Relaxed structures from a DFT study of the reaction Bi (adatom) + Si (top layer) → Bi (top layer) + Si (adatom) (incorporation of an adatom) on clean Si(001)-2×1

They can include metastable forms and reference structures, such as a clean host or a free molecule. Learned potentials proposed many of the starting structures, and made any amorphous part.

A slab (BiH32Si112, net moment 1 μB), relaxed in r2SCAN+rVV10 with the first 64 atoms held:
145
Lattice="15.3748 0 0 0 15.3748 0 0 0 25" pbc="T T F"
H 1.922 0.789 6
H 5.766 0.789 6
H 9.609 0.789 6
H 13.453 0.789 6
H 1.922 3.055 6
H 5.766 3.055 6
H 9.609 3.055 6
H 13.453 3.055 6
H 1.922 4.633 6
H 5.766 4.633 6
H 9.609 4.633 6
H 13.453 4.633 6
H 1.922 6.899 6
H 5.766 6.899 6
H 9.609 6.899 6
H 13.453 6.899 6
H 1.922 8.476 6
H 5.766 8.476 6
H 9.609 8.476 6
H 13.453 8.476 6
H 1.922 10.742 6
H 5.766 10.742 6
H 9.609 10.742 6
H 13.453 10.742 6
H 1.922 12.32 6
H 5.766 12.32 6
H 9.609 12.32 6
H 13.453 12.32 6
H 1.922 14.586 6
H 5.766 14.586 6
H 9.609 14.586 6
H 13.453 14.586 6
Si 1.922 1.922 6.968
Si 5.766 1.922 6.968
Si 9.609 1.922 6.968
Si 13.453 1.922 6.968
Si 1.922 5.766 6.968
Si 5.766 5.766 6.968
Si 9.609 5.766 6.968
Si 13.453 5.766 6.968
Si 1.922 9.609 6.968
Si 5.766 9.609 6.968
Si 9.609 9.609 6.968
Si 13.453 9.609 6.968
Si 1.922 13.453 6.968
Si 5.766 13.453 6.968
Si 9.609 13.453 6.968
Si 13.453 13.453 6.968
Si 0 1.922 8.327
Si 3.844 1.922 8.327
Si 7.687 1.922 8.327
Si 11.531 1.922 8.327
Si 0 5.766 8.327
Si 3.844 5.766 8.327
Si 7.687 5.766 8.327
Si 11.531 5.766 8.327
Si 0 9.609 8.327
Si 3.844 9.609 8.327
Si 7.687 9.609 8.327
Si 11.531 9.609 8.327
Si 0 13.453 8.327
Si 3.844 13.453 8.327
Si 7.687 13.453 8.327
Si 11.531 13.453 8.327
Si 3.903 0.002 9.678
Si 7.67 0.003 9.682
Si 11.59 0.001 9.684
Si 15.356 0.001 9.684
Si 3.861 3.844 9.687
Si 7.625 3.844 9.684
Si 11.546 3.844 9.687
Si 15.31 3.844 9.682
Si 3.904 7.685 9.678
Si 7.671 7.684 9.682
Si 11.591 7.686 9.684
Si 15.357 7.686 9.683
Si 3.862 11.531 9.687
Si 7.637 11.531 9.686
Si 11.551 11.531 9.686
Si 15.309 11.531 9.684
Si 1.951 0 10.938
Si 9.632 0.002 10.943
Si 1.89 3.843 10.94
Si 9.577 3.845 10.947
Si 1.952 7.687 10.939
Si 9.634 7.686 10.943
Si 1.891 11.53 10.94
Si 9.59 11.532 10.954
Si 5.79 0.009 11.131
Si 13.48 0.002 11.139
Si 5.739 3.843 11.145
Si 13.424 3.844 11.142
Si 5.791 7.677 11.131
Si 13.481 7.686 11.139
Si 5.745 11.53 11.138
Si 13.426 11.531 11.148
Si 1.923 1.921 12.267
Si 9.613 1.922 12.272
Si 1.923 5.766 12.266
Si 9.614 5.766 12.276
Si 1.921 9.608 12.267
Si 9.643 9.604 12.268
Si 1.921 13.454 12.266
Si 9.642 13.46 12.27
Si 13.454 1.923 12.55
Si 5.751 9.598 12.533
Si 5.749 13.463 12.533
Si 5.769 1.921 12.554
Si 5.769 5.765 12.556
Si 13.455 5.765 12.55
Si 13.451 9.601 12.551
Si 13.45 13.462 12.552
Si 3.738 1.814 13.803
Si 11.43 1.822 13.809
Si 0.108 2.027 13.803
Si 7.797 2.04 13.812
Si 7.796 5.642 13.816
Si 0.108 5.658 13.803
Si 3.737 5.874 13.803
Si 11.433 5.87 13.813
Si 3.735 9.498 13.802
Si 11.421 9.516 13.794
Si 7.789 9.614 13.759
Si 0.104 9.714 13.8
Si 0.105 13.346 13.8
Si 7.786 13.442 13.763
Si 3.734 13.565 13.802
Si 11.421 13.551 13.795
Si 8.729 0.044 14.546
Si 2.853 3.844 14.535
Si 10.54 3.847 14.539
Si 8.732 7.637 14.546
Si 0.992 7.688 14.537
Si 2.856 11.531 14.532
Si 0.992 15.373 14.537
Si 8.507 11.527 14.908
Si 10.87 11.533 14.87
Si 3.217 0.002 15.266
Si 0.631 3.843 15.261
Si 8.316 3.84 15.28
Si 3.216 7.686 15.265
Si 10.946 7.697 15.261
Si 0.632 11.53 15.256
Si 10.941 15.371 15.26
Bi 9.711 11.529 17.285

A slab (BiH32Si112, net moment 1 μB), relaxed in r2SCAN+rVV10 with the first 64 atoms held:
145
Lattice="15.3748 0 0 0 15.3748 0 0 0 25" pbc="T T F"
H 1.922 0.789 6
H 5.766 0.789 6
H 9.609 0.789 6
H 13.453 0.789 6
H 1.922 3.055 6
H 5.766 3.055 6
H 9.609 3.055 6
H 13.453 3.055 6
H 1.922 4.633 6
H 5.766 4.633 6
H 9.609 4.633 6
H 13.453 4.633 6
H 1.922 6.899 6
H 5.766 6.899 6
H 9.609 6.899 6
H 13.453 6.899 6
H 1.922 8.476 6
H 5.766 8.476 6
H 9.609 8.476 6
H 13.453 8.476 6
H 1.922 10.742 6
H 5.766 10.742 6
H 9.609 10.742 6
H 13.453 10.742 6
H 1.922 12.32 6
H 5.766 12.32 6
H 9.609 12.32 6
H 13.453 12.32 6
H 1.922 14.586 6
H 5.766 14.586 6
H 9.609 14.586 6
H 13.453 14.586 6
Si 1.922 1.922 6.968
Si 5.766 1.922 6.968
Si 9.609 1.922 6.968
Si 13.453 1.922 6.968
Si 1.922 5.766 6.968
Si 5.766 5.766 6.968
Si 9.609 5.766 6.968
Si 13.453 5.766 6.968
Si 1.922 9.609 6.968
Si 5.766 9.609 6.968
Si 9.609 9.609 6.968
Si 13.453 9.609 6.968
Si 1.922 13.453 6.968
Si 5.766 13.453 6.968
Si 9.609 13.453 6.968
Si 13.453 13.453 6.968
Si 0 1.922 8.327
Si 3.844 1.922 8.327
Si 7.687 1.922 8.327
Si 11.531 1.922 8.327
Si 0 5.766 8.327
Si 3.844 5.766 8.327
Si 7.687 5.766 8.327
Si 11.531 5.766 8.327
Si 0 9.609 8.327
Si 3.844 9.609 8.327
Si 7.687 9.609 8.327
Si 11.531 9.609 8.327
Si 0 13.453 8.327
Si 3.844 13.453 8.327
Si 7.687 13.453 8.327
Si 11.531 13.453 8.327
Si 3.863 0.002 9.684
Si 7.627 0.001 9.684
Si 11.548 0.003 9.681
Si 15.315 0.002 9.677
Si 3.908 3.844 9.683
Si 7.672 3.844 9.688
Si 11.593 3.844 9.683
Si 15.358 3.844 9.686
Si 3.863 7.686 9.684
Si 7.628 7.686 9.685
Si 11.547 7.684 9.681
Si 15.315 7.685 9.677
Si 3.91 11.531 9.684
Si 7.667 11.531 9.687
Si 11.581 11.531 9.686
Si 15.357 11.531 9.686
Si 1.892 0.001 10.938
Si 9.585 0.002 10.943
Si 1.953 3.844 10.94
Si 9.641 3.844 10.946
Si 1.892 7.687 10.938
Si 9.585 7.685 10.944
Si 1.953 11.531 10.94
Si 9.629 11.531 10.954
Si 5.738 0.002 11.142
Si 13.428 0.009 11.128
Si 5.794 3.843 11.145
Si 13.479 3.844 11.142
Si 5.738 7.685 11.142
Si 13.428 7.679 11.129
Si 5.792 11.531 11.15
Si 13.473 11.531 11.136
Si 1.917 1.922 12.266
Si 9.605 1.922 12.273
Si 1.918 5.766 12.267
Si 9.605 5.765 12.274
Si 1.922 9.608 12.265
Si 9.576 9.603 12.269
Si 1.921 13.455 12.265
Si 9.576 13.459 12.27
Si 13.45 1.921 12.55
Si 13.45 5.767 12.55
Si 13.469 9.599 12.531
Si 13.468 13.463 12.53
Si 5.763 1.923 12.555
Si 5.763 5.764 12.554
Si 5.768 9.6 12.554
Si 5.768 13.463 12.554
Si 0.102 1.812 13.801
Si 7.79 1.821 13.816
Si 3.73 2.03 13.804
Si 11.424 2.044 13.809
Si 11.425 5.644 13.81
Si 3.731 5.659 13.804
Si 0.102 5.875 13.802
Si 7.79 5.865 13.815
Si 0.108 9.496 13.801
Si 7.799 9.513 13.796
Si 11.433 9.619 13.759
Si 3.737 9.715 13.8
Si 3.737 13.349 13.799
Si 11.434 13.444 13.76
Si 7.799 13.549 13.797
Si 0.107 13.564 13.8
Si 2.845 0 14.536
Si 10.495 0.048 14.543
Si 0.977 3.843 14.537
Si 8.689 3.843 14.541
Si 10.494 7.641 14.544
Si 2.846 7.689 14.537
Si 0.985 11.53 14.531
Si 8.351 11.531 14.871
Si 10.713 11.532 14.909
Si 0.621 0 15.266
Si 3.199 3.844 15.26
Si 10.915 3.844 15.279
Si 0.621 7.686 15.267
Si 8.283 7.693 15.259
Si 3.208 11.532 15.254
Si 8.285 15.368 15.262
Bi 9.511 11.532 17.286

A slab (BiH32Si112, net moment 1 μB), relaxed in r2SCAN+rVV10 with the first 64 atoms held:
145
Lattice="15.3748 0 0 0 15.3748 0 0 0 25" pbc="T T F"
H 1.922 0.789 6
H 5.766 0.789 6
H 9.609 0.789 6
H 13.453 0.789 6
H 1.922 3.055 6
H 5.766 3.055 6
H 9.609 3.055 6
H 13.453 3.055 6
H 1.922 4.633 6
H 5.766 4.633 6
H 9.609 4.633 6
H 13.453 4.633 6
H 1.922 6.899 6
H 5.766 6.899 6
H 9.609 6.899 6
H 13.453 6.899 6
H 1.922 8.476 6
H 5.766 8.476 6
H 9.609 8.476 6
H 13.453 8.476 6
H 1.922 10.742 6
H 5.766 10.742 6
H 9.609 10.742 6
H 13.453 10.742 6
H 1.922 12.32 6
H 5.766 12.32 6
H 9.609 12.32 6
H 13.453 12.32 6
H 1.922 14.586 6
H 5.766 14.586 6
H 9.609 14.586 6
H 13.453 14.586 6
Si 1.922 1.922 6.968
Si 5.766 1.922 6.968
Si 9.609 1.922 6.968
Si 13.453 1.922 6.968
Si 1.922 5.766 6.968
Si 5.766 5.766 6.968
Si 9.609 5.766 6.968
Si 13.453 5.766 6.968
Si 1.922 9.609 6.968
Si 5.766 9.609 6.968
Si 9.609 9.609 6.968
Si 13.453 9.609 6.968
Si 1.922 13.453 6.968
Si 5.766 13.453 6.968
Si 9.609 13.453 6.968
Si 13.453 13.453 6.968
Si 0 1.922 8.327
Si 3.844 1.922 8.327
Si 7.687 1.922 8.327
Si 11.531 1.922 8.327
Si 0 5.766 8.327
Si 3.844 5.766 8.327
Si 7.687 5.766 8.327
Si 11.531 5.766 8.327
Si 0 9.609 8.327
Si 3.844 9.609 8.327
Si 7.687 9.609 8.327
Si 11.531 9.609 8.327
Si 0 13.453 8.327
Si 3.844 13.453 8.327
Si 7.687 13.453 8.327
Si 11.531 13.453 8.327
Si 3.859 -0.001 9.687
Si 7.622 0.001 9.683
Si 11.55 0.001 9.683
Si 3.898 3.846 9.69
Si 7.659 3.847 9.696
Si 11.59 3.843 9.679
Si 15.365 3.847 9.694
Si 3.857 7.686 9.68
Si 7.64 7.677 9.662
Si 11.549 7.685 9.68
Si 15.315 7.689 9.689
Si 3.887 11.53 9.683
Si 7.684 11.54 9.669
Si 11.593 11.533 9.678
Si 15.35 11.53 9.688
Si 15.326 15.369 9.696
Si 9.578 0.003 10.937
Si 9.636 3.846 10.941
Si 9.581 7.683 10.933
Si 9.64 11.534 10.94
Si 1.955 3.857 10.97
Si 1.901 7.668 10.959
Si 1.938 11.521 10.968
Si 1.909 15.361 10.972
Si 5.733 0.011 11.143
Si 13.425 0.002 11.141
Si 13.474 3.843 11.136
Si 5.759 7.654 11.094
Si 13.417 7.682 11.138
Si 13.469 11.531 11.142
Si 5.801 11.56 11.094
Si 5.776 3.858 11.162
Si 1.923 1.921 12.279
Si 9.605 1.923 12.266
Si 1.933 5.771 12.317
Si 9.601 5.768 12.27
Si 1.785 9.59 12.273
Si 9.596 9.606 12.256
Si 1.903 13.429 12.308
Si 9.606 13.457 12.265
Si 5.833 9.606 12.41
Si 13.451 1.925 12.548
Si 13.446 5.759 12.543
Si 13.421 9.604 12.538
Si 5.775 13.455 12.543
Si 13.442 13.458 12.547
Si 5.754 1.929 12.563
Si 5.736 5.787 12.582
Si 3.791 9.608 13.554
Si 0.105 1.838 13.8
Si 7.79 1.821 13.801
Si 11.422 2.029 13.801
Si 3.73 2.057 13.826
Si 11.42 5.662 13.803
Si 0.082 5.888 13.806
Si 7.781 5.881 13.801
Si 0.036 9.493 13.823
Si 7.774 9.502 13.781
Si 11.401 9.71 13.791
Si 11.416 13.346 13.802
Si 3.76 13.406 13.824
Si 0.088 13.532 13.803
Si 7.793 13.573 13.8
Si 3.71 5.759 13.876
Si 10.536 0.002 14.538
Si 0.975 3.872 14.537
Si 8.672 3.853 14.535
Si 10.519 7.685 14.537
Si 8.654 11.532 14.519
Si 2.811 0.043 14.561
Si 2.851 7.755 14.863
Si 2.972 11.449 14.896
Si 0.62 11.511 14.853
Si 0.594 0.002 15.226
Si 10.875 11.524 15.249
Si 8.31 0.009 15.265
Si 10.895 3.845 15.255
Si 3.191 3.88 15.258
Si 0.511 7.69 15.301
Si 8.284 7.697 15.261
Bi 4.354 9.559 16.22

A slab (BiH32Si112, net moment 1 μB), relaxed in r2SCAN+rVV10 with the first 64 atoms held:
145
Lattice="15.3748 0 0 0 15.3748 0 0 0 25" pbc="T T F"
H 1.922 0.789 6
H 5.766 0.789 6
H 9.609 0.789 6
H 13.453 0.789 6
H 1.922 3.055 6
H 5.766 3.055 6
H 9.609 3.055 6
H 13.453 3.055 6
H 1.922 4.633 6
H 5.766 4.633 6
H 9.609 4.633 6
H 13.453 4.633 6
H 1.922 6.899 6
H 5.766 6.899 6
H 9.609 6.899 6
H 13.453 6.899 6
H 1.922 8.476 6
H 5.766 8.476 6
H 9.609 8.476 6
H 13.453 8.476 6
H 1.922 10.742 6
H 5.766 10.742 6
H 9.609 10.742 6
H 13.453 10.742 6
H 1.922 12.32 6
H 5.766 12.32 6
H 9.609 12.32 6
H 13.453 12.32 6
H 1.922 14.586 6
H 5.766 14.586 6
H 9.609 14.586 6
H 13.453 14.586 6
Si 1.922 1.922 6.968
Si 5.766 1.922 6.968
Si 9.609 1.922 6.968
Si 13.453 1.922 6.968
Si 1.922 5.766 6.968
Si 5.766 5.766 6.968
Si 9.609 5.766 6.968
Si 13.453 5.766 6.968
Si 1.922 9.609 6.968
Si 5.766 9.609 6.968
Si 9.609 9.609 6.968
Si 13.453 9.609 6.968
Si 1.922 13.453 6.968
Si 5.766 13.453 6.968
Si 9.609 13.453 6.968
Si 13.453 13.453 6.968
Si 0 1.922 8.327
Si 3.844 1.922 8.327
Si 7.687 1.922 8.327
Si 11.531 1.922 8.327
Si 0 5.766 8.327
Si 3.844 5.766 8.327
Si 7.687 5.766 8.327
Si 11.531 5.766 8.327
Si 0 9.609 8.327
Si 3.844 9.609 8.327
Si 7.687 9.609 8.327
Si 11.531 9.609 8.327
Si 0 13.453 8.327
Si 3.844 13.453 8.327
Si 7.687 13.453 8.327
Si 11.531 13.453 8.327
Si 3.862 -0.001 9.683
Si 7.639 0.005 9.696
Si 11.547 0.001 9.687
Si 15.309 -0.001 9.683
Si 3.906 3.842 9.678
Si 7.663 3.845 9.688
Si 11.575 3.845 9.683
Si 15.371 3.835 9.669
Si 3.862 7.69 9.679
Si 7.627 7.686 9.689
Si 11.544 7.689 9.68
Si 15.328 7.697 9.662
Si 3.903 11.532 9.68
Si 7.677 11.528 9.695
Si 11.586 11.528 9.69
Si 15.346 11.528 9.696
Si 1.953 3.841 10.94
Si 1.894 7.691 10.933
Si 1.949 11.529 10.941
Si 1.891 15.371 10.937
Si 9.597 0.014 10.972
Si 9.625 3.854 10.967
Si 9.588 7.706 10.959
Si 9.643 11.518 10.97
Si 5.781 3.844 11.142
Si 13.488 3.816 11.094
Si 5.73 7.692 11.138
Si 13.446 7.721 11.093
Si 5.786 11.531 11.136
Si 5.737 15.372 11.141
Si 13.421 15.364 11.143
Si 13.463 11.517 11.162
Si 1.919 1.917 12.264
Si 9.589 1.946 12.308
Si 1.909 5.769 12.256
Si 9.472 5.784 12.273
Si 1.914 9.606 12.269
Si 9.621 9.604 12.317
Si 1.917 13.451 12.267
Si 9.612 13.453 12.28
Si 13.52 5.77 12.41
Si 5.755 1.917 12.547
Si 13.463 1.92 12.543
Si 5.733 5.771 12.538
Si 5.758 9.615 12.544
Si 5.763 13.449 12.548
Si 13.423 9.588 12.582
Si 13.441 13.447 12.562
Si 11.478 5.77 13.555
Si 0.106 1.8 13.8
Si 7.775 1.844 13.803
Si 3.729 2.03 13.802
Si 11.447 1.971 13.823
Si 3.714 5.666 13.791
Si 0.086 5.872 13.781
Si 7.722 5.882 13.824
Si 0.094 9.492 13.8
Si 7.77 9.487 13.807
Si 3.731 9.715 13.804
Si 3.735 13.346 13.801
Si 11.418 13.32 13.827
Si 7.792 13.535 13.799
Si 0.102 13.553 13.802
Si 11.397 9.616 13.876
Si 2.85 -0.001 14.538
Si 0.967 3.842 14.518
Si 2.832 7.691 14.537
Si 0.982 11.52 14.535
Si 8.665 11.501 14.536
Si 10.499 15.334 14.561
Si 8.308 3.864 14.853
Si 10.659 3.928 14.896
Si 10.539 7.622 14.865
Si 3.188 3.852 15.248
Si 8.281 15.372 15.224
Si 0.596 7.676 15.259
Si 8.197 7.684 15.302
Si 3.205 11.531 15.256
Si 10.881 11.496 15.258
Si 0.624 15.365 15.266
Bi 12.043 5.817 16.22

A slab (BiH32Si112, net moment 1 μB), relaxed in r2SCAN+rVV10 with the first 64 atoms held:
145
Lattice="15.3748 0 0 0 15.3748 0 0 0 25" pbc="T T F"
H 1.922 0.789 6
H 5.766 0.789 6
H 9.609 0.789 6
H 13.453 0.789 6
H 1.922 3.055 6
H 5.766 3.055 6
H 9.609 3.055 6
H 13.453 3.055 6
H 1.922 4.633 6
H 5.766 4.633 6
H 9.609 4.633 6
H 13.453 4.633 6
H 1.922 6.899 6
H 5.766 6.899 6
H 9.609 6.899 6
H 13.453 6.899 6
H 1.922 8.476 6
H 5.766 8.476 6
H 9.609 8.476 6
H 13.453 8.476 6
H 1.922 10.742 6
H 5.766 10.742 6
H 9.609 10.742 6
H 13.453 10.742 6
H 1.922 12.32 6
H 5.766 12.32 6
H 9.609 12.32 6
H 13.453 12.32 6
H 1.922 14.586 6
H 5.766 14.586 6
H 9.609 14.586 6
H 13.453 14.586 6
Si 1.922 1.922 6.968
Si 5.766 1.922 6.968
Si 9.609 1.922 6.968
Si 13.453 1.922 6.968
Si 1.922 5.766 6.968
Si 5.766 5.766 6.968
Si 9.609 5.766 6.968
Si 13.453 5.766 6.968
Si 1.922 9.609 6.968
Si 5.766 9.609 6.968
Si 9.609 9.609 6.968
Si 13.453 9.609 6.968
Si 1.922 13.453 6.968
Si 5.766 13.453 6.968
Si 9.609 13.453 6.968
Si 13.453 13.453 6.968
Si 0 1.922 8.327
Si 3.844 1.922 8.327
Si 7.687 1.922 8.327
Si 11.531 1.922 8.327
Si 0 5.766 8.327
Si 3.844 5.766 8.327
Si 7.687 5.766 8.327
Si 11.531 5.766 8.327
Si 0 9.609 8.327
Si 3.844 9.609 8.327
Si 7.687 9.609 8.327
Si 11.531 9.609 8.327
Si 0 13.453 8.327
Si 3.844 13.453 8.327
Si 7.687 13.453 8.327
Si 11.531 13.453 8.327
Si 7.69 0.007 9.705
Si 11.583 0.005 9.7
Si 15.339 0.006 9.7
Si 3.854 3.84 9.678
Si 7.622 3.832 9.671
Si 11.56 3.833 9.67
Si 15.322 3.833 9.668
Si 3.899 7.696 9.675
Si 7.653 7.699 9.673
Si 11.581 7.693 9.679
Si 15.36 7.693 9.678
Si 3.88 11.526 9.698
Si 7.642 11.527 9.701
Si 11.54 11.528 9.695
Si 15.322 11.535 9.676
Si 3.898 15.37 9.675
Si 1.945 -0.001 10.939
Si 1.89 3.841 10.939
Si 9.587 3.796 10.904
Si 1.95 7.69 10.939
Si 9.614 7.721 10.923
Si 1.901 11.532 10.939
Si 9.651 0.028 11.008
Si 9.586 11.511 10.995
Si 5.731 3.834 11.121
Si 13.445 3.812 11.113
Si 5.777 7.712 11.128
Si 13.481 7.702 11.118
Si 13.435 11.556 11.126
Si 5.785 15.349 11.123
Si 13.457 0.029 11.18
Si 5.763 11.508 11.175
Si 9.575 5.747 12.116
Si 1.908 1.92 12.267
Si 1.914 5.766 12.263
Si 1.937 9.611 12.268
Si 9.593 9.576 12.345
Si 1.923 13.453 12.266
Si 9.616 13.452 12.303
Si 9.654 1.971 12.359
Si 5.715 1.895 12.507
Si 13.493 5.745 12.458
Si 5.717 5.777 12.485
Si 13.496 9.637 12.518
Si 13.41 1.955 12.622
Si 5.807 9.587 12.617
Si 5.772 13.445 12.563
Si 13.452 13.464 12.561
Si 11.412 5.738 13.52
Si 7.774 5.754 13.608
Si 3.72 1.804 13.801
Si 7.723 1.895 13.754
Si 0.1 2.04 13.811
Si 0.094 5.657 13.789
Si 3.729 5.876 13.792
Si 3.745 9.494 13.815
Si 11.495 9.638 13.788
Si 0.122 9.73 13.798
Si 7.796 13.326 13.835
Si 0.109 13.352 13.804
Si 3.736 13.555 13.804
Si 11.437 13.597 13.84
Si 7.844 9.615 13.935
Si 11.395 1.978 13.979
Si 0.986 0.009 14.542
Si 2.856 3.844 14.528
Si 0.977 7.688 14.523
Si 2.854 11.525 14.54
Si 10.523 11.597 14.585
Si 8.702 15.335 14.57
Si 8.367 3.863 14.802
Si 10.866 7.61 14.762
Si 8.54 7.523 14.917
Si 10.698 4.085 15.028
Si 10.91 0.04 15.278
Si 0.635 3.854 15.26
Si 3.197 7.679 15.262
Si 0.63 11.538 15.267
Si 8.315 11.516 15.284
Si 3.21 15.369 15.266
Bi 10.143 6.219 16.956

A slab (BiH32Si112, net moment 1 μB), relaxed in r2SCAN+rVV10 with the first 64 atoms held:
145
Lattice="15.3748 0 0 0 15.3748 0 0 0 25" pbc="T T F"
H 1.922 0.789 6
H 5.766 0.789 6
H 9.609 0.789 6
H 13.453 0.789 6
H 1.922 3.055 6
H 5.766 3.055 6
H 9.609 3.055 6
H 13.453 3.055 6
H 1.922 4.633 6
H 5.766 4.633 6
H 9.609 4.633 6
H 13.453 4.633 6
H 1.922 6.899 6
H 5.766 6.899 6
H 9.609 6.899 6
H 13.453 6.899 6
H 1.922 8.476 6
H 5.766 8.476 6
H 9.609 8.476 6
H 13.453 8.476 6
H 1.922 10.742 6
H 5.766 10.742 6
H 9.609 10.742 6
H 13.453 10.742 6
H 1.922 12.32 6
H 5.766 12.32 6
H 9.609 12.32 6
H 13.453 12.32 6
H 1.922 14.586 6
H 5.766 14.586 6
H 9.609 14.586 6
H 13.453 14.586 6
Si 1.922 1.922 6.968
Si 5.766 1.922 6.968
Si 9.609 1.922 6.968
Si 13.453 1.922 6.968
Si 1.922 5.766 6.968
Si 5.766 5.766 6.968
Si 9.609 5.766 6.968
Si 13.453 5.766 6.968
Si 1.922 9.609 6.968
Si 5.766 9.609 6.968
Si 9.609 9.609 6.968
Si 13.453 9.609 6.968
Si 1.922 13.453 6.968
Si 5.766 13.453 6.968
Si 9.609 13.453 6.968
Si 13.453 13.453 6.968
Si 0 1.922 8.327
Si 3.844 1.922 8.327
Si 7.687 1.922 8.327
Si 11.531 1.922 8.327
Si 0 5.766 8.327
Si 3.844 5.766 8.327
Si 7.687 5.766 8.327
Si 11.531 5.766 8.327
Si 0 9.609 8.327
Si 3.844 9.609 8.327
Si 7.687 9.609 8.327
Si 11.531 9.609 8.327
Si 0 13.453 8.327
Si 3.844 13.453 8.327
Si 7.687 13.453 8.327
Si 11.531 13.453 8.327
Si 3.848 0.005 9.674
Si 7.647 0.004 9.674
Si 3.903 3.844 9.679
Si 7.674 3.844 9.685
Si 11.595 3.844 9.684
Si 15.355 3.844 9.69
Si 3.848 7.682 9.674
Si 7.647 7.683 9.674
Si 11.563 7.691 9.699
Si 15.31 7.691 9.697
Si 3.892 11.531 9.671
Si 7.671 11.531 9.673
Si 11.596 11.531 9.685
Si 15.34 11.531 9.684
Si 11.562 15.371 9.699
Si 15.31 15.371 9.698
Si 1.952 3.844 10.942
Si 9.642 3.844 10.944
Si 1.934 11.531 10.926
Si 9.637 11.532 10.932
Si 1.893 7.688 10.957
Si 9.595 7.69 10.955
Si 1.893 15.373 10.957
Si 9.595 15.371 10.956
Si 5.742 0.038 11.085
Si 5.79 3.845 11.131
Si 5.742 7.651 11.085
Si 5.783 11.532 11.103
Si 13.476 3.844 11.155
Si 13.432 7.712 11.188
Si 13.471 11.531 11.167
Si 13.431 15.35 11.189
Si 1.921 1.926 12.276
Si 9.607 1.924 12.275
Si 1.921 5.761 12.277
Si 9.606 5.763 12.277
Si 1.883 9.625 12.257
Si 9.583 9.623 12.263
Si 1.884 13.436 12.259
Si 9.582 13.438 12.267
Si 5.779 9.567 12.447
Si 5.779 13.497 12.447
Si 5.759 1.928 12.535
Si 5.758 5.761 12.535
Si 13.446 1.919 12.573
Si 13.445 5.768 12.573
Si 13.471 9.649 12.629
Si 13.469 13.413 12.629
Si 7.761 9.524 13.716
Si 3.776 9.628 13.673
Si 3.776 13.438 13.674
Si 7.758 13.54 13.72
Si 0.108 1.823 13.817
Si 7.776 1.821 13.793
Si 3.743 2.045 13.805
Si 11.41 2.03 13.827
Si 3.744 5.646 13.805
Si 11.41 5.658 13.828
Si 0.108 5.863 13.817
Si 7.775 5.869 13.796
Si 11.371 9.695 13.841
Si 11.371 13.366 13.843
Si 0.178 9.593 13.874
Si 0.177 13.468 13.874
Si 2.848 0.028 14.526
Si 10.464 0.02 14.542
Si 1.004 3.843 14.55
Si 8.658 3.846 14.544
Si 2.849 7.663 14.527
Si 10.464 7.668 14.542
Si 7.939 11.531 14.911
Si 0.938 11.53 15.038
Si 3.436 11.533 14.991
Si 10.454 11.53 15.066
Si 0.645 7.695 15.239
Si 8.237 7.72 15.212
Si 8.238 15.347 15.211
Si 0.643 15.366 15.239
Si 3.232 3.845 15.276
Si 10.879 3.844 15.278
Bi 5.723 11.466 16.709
